Relaxed structures from a DFT study of Mo(CH3C(CH2)(CH3)N)((CH3)3CN)(N(CH3)2)2 adsorbed on Mo(321)

They can include metastable forms and reference structures, such as a clean host or a free molecule. Learned potentials proposed many of the starting structures, and made any amorphous part.

A slab (C12H29Mo100N4), relaxed in rev-vdW-DF2 with the first 45 atoms held:
145
Lattice="13.6343 0 0 -5.9991 12.2436 0 0 0 27.5" pbc="T T F"
Mo 0 0 6
Mo 2.363 1.36 6
Mo 4.727 2.721 6
Mo 7.09 4.081 6
Mo 9.453 5.442 6
Mo -1.818 6.802 6
Mo 0.545 8.162 6
Mo 2.909 9.523 6
Mo 5.272 10.883 6
Mo 9.271 0.291 6.841
Mo 11.635 1.652 6.841
Mo 0.364 3.012 6.841
Mo 2.727 4.373 6.841
Mo 5.09 5.733 6.841
Mo 7.453 7.093 6.841
Mo -3.818 8.454 6.841
Mo -1.454 9.814 6.841
Mo 0.909 11.175 6.841
Mo 4.908 0.583 7.683
Mo 7.272 1.943 7.683
Mo 9.635 3.304 7.683
Mo -1.636 4.664 7.683
Mo 0.727 6.025 7.683
Mo 3.09 7.385 7.683
Mo 5.454 8.745 7.683
Mo 7.817 10.106 7.683
Mo -3.454 11.466 7.683
Mo 0.545 0.875 8.525
Mo 2.909 2.235 8.525
Mo 5.272 3.595 8.525
Mo 7.635 4.956 8.525
Mo 9.998 6.316 8.525
Mo -1.272 7.677 8.525
Mo 1.091 9.037 8.525
Mo 3.454 10.397 8.525
Mo 5.817 11.758 8.525
Mo 9.817 1.166 9.366
Mo 12.18 2.526 9.366
Mo 0.909 3.887 9.366
Mo 3.272 5.247 9.366
Mo 5.636 6.608 9.366
Mo 7.999 7.968 9.366
Mo -3.272 9.328 9.366
Mo -0.909 10.689 9.366
Mo 1.454 12.049 9.366
Mo 3.084 0.115 10.224
Mo 5.457 1.472 10.213
Mo 7.829 2.834 10.21
Mo 10.197 4.198 10.209
Mo -1.079 5.557 10.22
Mo 1.277 6.916 10.228
Mo 3.639 8.281 10.222
Mo 5.997 9.635 10.208
Mo -5.272 10.991 10.181
Mo 12.398 0.416 11.054
Mo 1.104 1.777 11.058
Mo 3.456 3.143 11.092
Mo 5.848 4.5 11.058
Mo 8.216 5.856 11.063
Mo -3.047 7.224 11.075
Mo -0.697 8.589 11.071
Mo 1.664 9.951 11.069
Mo 4.024 11.307 11.064
Mo 8.55 8.858 11.834
Mo 8.018 0.716 11.903
Mo 10.409 2.075 11.902
Mo -0.858 3.418 11.908
Mo 1.462 4.791 11.922
Mo 3.834 6.159 11.913
Mo 6.196 7.493 11.888
Mo -2.748 10.21 11.868
Mo -0.354 11.587 11.908
Mo 6.579 10.474 12.697
Mo 3.652 0.968 12.76
Mo 6.026 2.35 12.764
Mo 8.389 3.723 12.758
Mo 10.764 5.071 12.764
Mo -0.52 6.423 12.805
Mo 1.823 7.805 12.789
Mo 4.189 9.132 12.764
Mo -4.75 11.861 12.799
Mo 4 3.99 13.462
Mo 6.348 5.329 13.465
Mo 8.717 6.745 13.474
Mo -2.577 8.103 13.474
Mo -0.209 9.445 13.482
Mo 2.14 10.785 13.489
Mo 4.492 12.148 13.466
Mo 12.889 1.26 13.556
Mo 1.641 2.546 13.731
Mo 8.523 1.55 14.243
Mo 10.889 2.954 14.218
Mo 4.343 6.97 14.223
Mo 6.785 8.342 14.219
Mo 6.256 0.247 14.268
Mo -0.336 4.354 14.292
Mo 2.015 5.588 14.275
Mo -2.152 11.157 14.258
Mo -4.615 9.799 14.384
H 6.207 10.928 15.313
Mo 1.461 0.254 15.525
H 4.863 12.155 15.597
N 12.864 0.66 15.682
H 4.334 1.749 15.74
N 1.794 2.236 15.701
H 3.865 4 15.886
C 5.915 11.82 15.879
C 1.057 4.564 16.197
N -4.98 10.534 16.152
N -2.427 12.066 16.18
H 5.585 0.557 16.333
C 4.505 0.909 16.421
H 11.335 1.979 16.357
H -0.612 2.614 16.477
H -0.009 4.449 16.536
H 7.26 8.091 16.537
C 12.41 1.72 16.579
C 1.906 3.351 16.701
H 1.355 5.484 16.746
H 6.142 9.513 16.65
C 3.359 3.852 16.862
H -2.569 10.069 16.869
H 5.784 11.555 16.946
H -3.98 8.213 17.068
C 6.964 8.98 17.142
C -2.127 11.019 17.175
H -1.035 10.879 17.26
H 3.355 4.83 17.367
C 8.225 9.844 17.403
H 4.465 1.256 17.473
H 3.972 3.17 17.461
H 12.409 1.391 17.639
C 9.272 8.816 17.908
C 1.493 2.884 18.113
H 6.571 8.571 18.087
H 0.423 2.673 18.203
H -2.517 11.298 18.173
H 7.161 11.554 18.295
H 2.049 1.969 18.38
H -3.523 9.285 18.43
C 7.98 10.862 18.528
H 8.785 8.135 18.622
H -4.745 11.46 18.695
H 1.743 3.661 18.852
H 7.734 10.347 19.47

A slab (C12H29Mo100N4), relaxed in rev-vdW-DF2 with the first 45 atoms held:
145
Lattice="13.6343 0 0 -5.9991 12.2436 0 0 0 27.5" pbc="T T F"
Mo 0 0 6
Mo 2.363 1.36 6
Mo 4.727 2.721 6
Mo 7.09 4.081 6
Mo 9.453 5.442 6
Mo -1.818 6.802 6
Mo 0.545 8.162 6
Mo 2.909 9.523 6
Mo 5.272 10.883 6
Mo 9.271 0.291 6.841
Mo 11.635 1.652 6.841
Mo 0.364 3.012 6.841
Mo 2.727 4.373 6.841
Mo 5.09 5.733 6.841
Mo 7.453 7.093 6.841
Mo -3.818 8.454 6.841
Mo -1.454 9.814 6.841
Mo 0.909 11.175 6.841
Mo 4.908 0.583 7.683
Mo 7.272 1.943 7.683
Mo 9.635 3.304 7.683
Mo -1.636 4.664 7.683
Mo 0.727 6.025 7.683
Mo 3.09 7.385 7.683
Mo 5.454 8.745 7.683
Mo 7.817 10.106 7.683
Mo -3.454 11.466 7.683
Mo 0.545 0.875 8.525
Mo 2.909 2.235 8.525
Mo 5.272 3.595 8.525
Mo 7.635 4.956 8.525
Mo 9.998 6.316 8.525
Mo -1.272 7.677 8.525
Mo 1.091 9.037 8.525
Mo 3.454 10.397 8.525
Mo 5.817 11.758 8.525
Mo 9.817 1.166 9.366
Mo 12.18 2.526 9.366
Mo 0.909 3.887 9.366
Mo 3.272 5.247 9.366
Mo 5.636 6.608 9.366
Mo 7.999 7.968 9.366
Mo -3.272 9.328 9.366
Mo -0.909 10.689 9.366
Mo 1.454 12.049 9.366
Mo 3.096 0.119 10.212
Mo 5.463 1.472 10.196
Mo 7.827 2.831 10.232
Mo 10.177 4.194 10.214
Mo -1.081 5.557 10.209
Mo 1.283 6.918 10.221
Mo 3.641 8.27 10.209
Mo 6.003 9.634 10.213
Mo -5.274 10.999 10.214
Mo 1.126 1.777 11.046
Mo 4.034 11.289 11.048
Mo 12.387 0.415 11.067
Mo 3.507 3.147 11.068
Mo 5.839 4.507 11.086
Mo 8.184 5.859 11.096
Mo -3.068 7.214 11.065
Mo -0.706 8.576 11.057
Mo 1.668 9.941 11.072
Mo 8.005 0.683 11.928
Mo 10.367 2.04 11.927
Mo -0.899 3.432 11.886
Mo 1.494 4.779 11.891
Mo 3.845 6.144 11.947
Mo 6.205 7.533 11.917
Mo 8.576 8.868 11.906
Mo -2.725 10.217 11.867
Mo -0.381 11.582 11.862
Mo 3.663 0.963 12.746
Mo 5.997 2.36 12.764
Mo 8.428 3.684 12.818
Mo 10.744 5.094 12.751
Mo -0.512 6.433 12.765
Mo 1.804 7.805 12.75
Mo 4.184 9.159 12.755
Mo 6.534 10.525 12.785
Mo -4.689 11.833 12.758
Mo 12.949 1.233 13.445
Mo 1.63 2.6 13.405
Mo 8.761 6.722 13.489
Mo -2.553 8.079 13.477
Mo -0.236 9.438 13.462
Mo 2.13 10.795 13.458
Mo 6.335 5.4 13.645
Mo 4.537 12.099 13.556
Mo 4.032 4.003 13.713
Mo 10.983 2.816 14.24
Mo -0.454 4.226 14.211
Mo 1.971 5.49 14.243
Mo 4.343 7.068 14.221
Mo 6.713 8.415 14.22
Mo -4.529 9.725 14.229
Mo 6.088 0.111 14.329
Mo -2.165 11.092 14.332
Mo 8.482 1.502 14.426
Mo 6.644 3.068 15.109
H 9.183 5.38 15.217
N 10.344 1.127 15.307
H 2.158 2.213 15.52
N 7.137 5.021 15.7
N 2.859 4.243 15.778
N 6.823 1.206 15.89
H 12.847 0.267 16.011
C 8.448 5.561 16.044
H 5.026 10.848 16.227
C 2.205 3.03 16.28
H 8.384 6.639 16.3
C -1.168 12.023 16.25
H 3.928 0.412 16.365
H 12.632 1.938 16.632
C 10.811 0.727 16.664
H 1.178 3.225 16.654
H 5.352 4.576 16.728
H 3.568 6.052 16.665
H -1.348 11.051 16.75
H 3.392 11.313 16.743
C 12.334 0.886 16.774
C 6.247 5.209 16.849
H 8.899 5.035 16.911
C 3.041 5.123 16.943
H 5.892 6.258 16.921
C 4.459 11.497 16.916
C 6.042 0.504 16.962
H 1.22 10.92 16.994
H 2.785 2.586 17.116
H 4.937 2.316 17.424
H 2.058 5.409 17.37
H 10.457 2.69 17.537
H 9.041 1.613 17.579
C 10.134 1.646 17.692
C 0.895 11.708 17.69
H 12.69 0.554 17.764
H 3.61 4.632 17.759
H 6.756 4.942 17.794
H 4.71 11.206 17.949
C 5.533 1.555 17.953
H 1.783 12.173 18.139
H 6.38 2.055 18.452
H 0.305 11.239 18.493
H 4.891 1.092 18.72
H 10.399 1.35 18.719

A slab (C12H29Mo100N4), relaxed in rev-vdW-DF2 with the first 45 atoms held:
145
Lattice="13.6343 0 0 -5.9991 12.2436 0 0 0 27.5" pbc="T T F"
Mo 0 0 6
Mo 2.363 1.36 6
Mo 4.727 2.721 6
Mo 7.09 4.081 6
Mo 9.453 5.442 6
Mo -1.818 6.802 6
Mo 0.545 8.162 6
Mo 2.909 9.523 6
Mo 5.272 10.883 6
Mo 9.271 0.291 6.841
Mo 11.635 1.652 6.841
Mo 0.364 3.012 6.841
Mo 2.727 4.373 6.841
Mo 5.09 5.733 6.841
Mo 7.453 7.093 6.841
Mo -3.818 8.454 6.841
Mo -1.454 9.814 6.841
Mo 0.909 11.175 6.841
Mo 4.908 0.583 7.683
Mo 7.272 1.943 7.683
Mo 9.635 3.304 7.683
Mo -1.636 4.664 7.683
Mo 0.727 6.025 7.683
Mo 3.09 7.385 7.683
Mo 5.454 8.745 7.683
Mo 7.817 10.106 7.683
Mo -3.454 11.466 7.683
Mo 0.545 0.875 8.525
Mo 2.909 2.235 8.525
Mo 5.272 3.595 8.525
Mo 7.635 4.956 8.525
Mo 9.998 6.316 8.525
Mo -1.272 7.677 8.525
Mo 1.091 9.037 8.525
Mo 3.454 10.397 8.525
Mo 5.817 11.758 8.525
Mo 9.817 1.166 9.366
Mo 12.18 2.526 9.366
Mo 0.909 3.887 9.366
Mo 3.272 5.247 9.366
Mo 5.636 6.608 9.366
Mo 7.999 7.968 9.366
Mo -3.272 9.328 9.366
Mo -0.909 10.689 9.366
Mo 1.454 12.049 9.366
Mo 3.099 0.112 10.219
Mo 5.464 1.474 10.215
Mo 7.816 2.844 10.225
Mo 10.182 4.199 10.217
Mo -1.078 5.557 10.208
Mo 1.298 6.911 10.214
Mo 3.647 8.27 10.217
Mo 6.011 9.63 10.209
Mo -5.262 11.003 10.219
Mo 12.388 0.422 11.072
Mo 1.111 1.776 11.075
Mo 3.479 3.134 11.053
Mo 5.804 4.49 11.102
Mo 8.19 5.847 11.071
Mo -3.061 7.215 11.057
Mo -0.682 8.583 11.056
Mo 1.669 9.947 11.064
Mo 4.027 11.301 11.068
Mo 8.025 0.722 11.902
Mo 10.383 2.077 11.903
Mo -0.891 3.441 11.895
Mo 1.5 4.763 11.889
Mo 6.186 7.499 11.9
Mo 8.566 8.87 11.902
Mo -2.702 10.223 11.903
Mo -0.332 11.598 11.897
Mo 3.846 6.133 11.97
Mo 3.629 0.962 12.711
Mo 5.996 2.36 12.76
Mo 8.345 3.749 12.776
Mo 10.729 5.076 12.769
Mo -0.501 6.415 12.75
Mo 1.834 7.777 12.78
Mo 4.211 9.183 12.764
Mo 6.573 10.525 12.77
Mo -4.717 11.868 12.783
Mo 12.86 1.243 13.48
Mo 1.572 2.613 13.452
Mo 8.804 6.736 13.483
Mo -2.493 8.056 13.453
Mo -0.185 9.396 13.484
Mo 2.149 10.776 13.494
Mo 4.512 12.131 13.488
Mo 3.969 3.85 13.681
Mo 6.316 5.404 13.704
Mo 6.189 0.155 14.205
Mo 8.57 1.555 14.227
Mo 10.888 2.875 14.219
Mo -0.378 4.291 14.2
Mo 6.736 8.314 14.222
Mo -4.515 9.649 14.241
Mo -2.182 11.023 14.214
Mo 1.96 5.689 14.348
Mo 4.299 7.089 14.363
N 6.089 6.656 15.572
H 8.916 6.759 15.63
C 8.323 7.726 15.693
H 3.674 1.01 15.768
H 7.961 4.091 15.794
H 5.271 1.844 15.871
N 3.581 3.131 15.852
Mo 4.79 4.961 15.879
N 3.129 6.223 15.969
H 1.657 2.21 16.105
C 4.224 1.864 16.224
H 7.477 2.407 16.185
H 1.989 8.772 16.172
H 6.037 9.373 16.187
H 1.682 3.991 16.291
H 0.492 6.788 16.338
H 8.987 8.412 16.277
C 2.256 3.072 16.481
C 7.035 7.39 16.525
C 7.502 3.477 16.585
H 3.66 8.738 16.755
N 6.185 3.929 16.909
C 2.633 8.426 16.995
C 6.394 8.707 17.006
C 2.523 6.903 17.158
H 4.212 1.713 17.319
C 1.03 6.553 17.278
H 8.174 3.448 17.466
H 0.872 5.493 17.525
H 7.99 5.681 17.492
H 2.344 2.938 17.581
H 5.52 8.499 17.638
H 7.128 9.287 17.587
C 7.422 6.576 17.763
H 2.322 8.935 17.922
H 0.561 7.159 18.07
C 5.802 3.566 18.263
H 6.535 6.279 18.341
C 3.253 6.442 18.425
H 4.329 6.67 18.365
H 8.059 7.207 18.404
H 5.953 2.486 18.456
H 4.74 3.792 18.453
H 3.13 5.357 18.569
H 6.402 4.12 19.014
H 2.847 6.947 19.315

A slab (C12H29Mo100N4), relaxed in rev-vdW-DF2 with the first 45 atoms held:
145
Lattice="13.6343 0 0 -5.9991 12.2436 0 0 0 27.5" pbc="T T F"
Mo 0 0 6
Mo 2.363 1.36 6
Mo 4.727 2.721 6
Mo 7.09 4.081 6
Mo 9.453 5.442 6
Mo -1.818 6.802 6
Mo 0.545 8.162 6
Mo 2.909 9.523 6
Mo 5.272 10.883 6
Mo 9.271 0.291 6.841
Mo 11.635 1.652 6.841
Mo 0.364 3.012 6.841
Mo 2.727 4.373 6.841
Mo 5.09 5.733 6.841
Mo 7.453 7.093 6.841
Mo -3.818 8.454 6.841
Mo -1.454 9.814 6.841
Mo 0.909 11.175 6.841
Mo 4.908 0.583 7.683
Mo 7.272 1.943 7.683
Mo 9.635 3.304 7.683
Mo -1.636 4.664 7.683
Mo 0.727 6.025 7.683
Mo 3.09 7.385 7.683
Mo 5.454 8.745 7.683
Mo 7.817 10.106 7.683
Mo -3.454 11.466 7.683
Mo 0.545 0.875 8.525
Mo 2.909 2.235 8.525
Mo 5.272 3.595 8.525
Mo 7.635 4.956 8.525
Mo 9.998 6.316 8.525
Mo -1.272 7.677 8.525
Mo 1.091 9.037 8.525
Mo 3.454 10.397 8.525
Mo 5.817 11.758 8.525
Mo 9.817 1.166 9.366
Mo 12.18 2.526 9.366
Mo 0.909 3.887 9.366
Mo 3.272 5.247 9.366
Mo 5.636 6.608 9.366
Mo 7.999 7.968 9.366
Mo -3.272 9.328 9.366
Mo -0.909 10.689 9.366
Mo 1.454 12.049 9.366
Mo 3.098 0.117 10.216
Mo 5.465 1.472 10.202
Mo 7.806 2.835 10.225
Mo 10.183 4.2 10.205
Mo -1.078 5.558 10.213
Mo 1.289 6.92 10.214
Mo 3.646 8.272 10.223
Mo 6.004 9.634 10.22
Mo -5.266 11 10.216
Mo 3.502 3.141 11.05
Mo 12.391 0.421 11.063
Mo 1.123 1.792 11.06
Mo 5.812 4.488 11.114
Mo 8.178 5.865 11.089
Mo -3.066 7.22 11.062
Mo -0.693 8.585 11.071
Mo 1.668 9.946 11.081
Mo 4.037 11.302 11.056
Mo 7.985 0.682 11.883
Mo 10.396 2.071 11.87
Mo -0.896 3.449 11.895
Mo 1.515 4.792 11.918
Mo 3.877 6.14 11.93
Mo 6.207 7.52 11.911
Mo 8.566 8.867 11.907
Mo -2.715 10.213 11.868
Mo -0.365 11.591 11.889
Mo 3.664 0.967 12.713
Mo 8.384 3.717 12.726
Mo 10.741 5.074 12.767
Mo -0.534 6.444 12.757
Mo 1.828 7.801 12.763
Mo 4.189 9.158 12.787
Mo 6.547 10.527 12.774
Mo -4.721 11.861 12.754
Mo 5.95 2.312 12.857
Mo 12.907 1.262 13.45
Mo 1.603 2.624 13.44
Mo 8.719 6.705 13.487
Mo -2.551 8.06 13.465
Mo -0.21 9.478 13.503
Mo 2.14 10.808 13.469
Mo 4.551 12.162 13.509
Mo 6.382 5.274 13.695
Mo 3.948 3.926 13.81
Mo 8.554 1.587 14.192
Mo 10.942 2.856 14.249
Mo -0.435 4.256 14.229
Mo 1.946 5.7 14.215
Mo 4.401 7.005 14.207
Mo 6.746 8.366 14.233
Mo -4.588 9.674 14.226
Mo -2.188 11.053 14.212
Mo 6.213 0.262 14.511
H 3.125 0.532 15.363
Mo 5.844 2.739 15.543
H 8.866 3.999 15.71
H 10.612 0.159 15.806
C 10.025 1.115 15.8
N 4.033 3.51 15.78
N 6.843 4.648 15.837
N 7.537 1.385 15.898
H 8.662 5.755 15.963
H 1.16 3.623 16.145
C 8.255 4.75 16.23
H 2.491 11.068 16.221
C 3.672 0.183 16.283
N 5.029 0.685 16.331
H 10.731 1.856 16.272
H 1.89 2.01 16.265
H 2.689 5.747 16.383
H 5.099 5.708 16.418
H -2.353 11.293 16.381
C 8.738 0.938 16.724
C 6.135 5.567 16.749
C 1.808 2.978 16.774
H 6.643 6.552 16.76
C 3.168 3.666 16.987
H 3.039 0.494 17.135
C 2.677 11.696 17.112
H 8.361 4.636 17.326
C 2.861 5.146 17.307
H 3.643 11.393 17.542
C 5.558 0.204 17.619
H -0.262 11.356 17.579
H 1.286 2.831 17.734
H 9.147 2.829 17.73
H 6.127 5.18 17.788
H 3.676 5.643 17.848
H 1.897 11.481 17.849
H 6.484 0.713 17.877
H 1.952 5.214 17.923
C 8.901 1.792 17.984
H 3.83 1.991 18.238
C 3.846 3.083 18.24
H 4.895 3.414 18.311
H 4.831 0.379 18.434
H 9.72 1.388 18.599
H 7.983 1.796 18.592
H 3.32 3.424 19.145
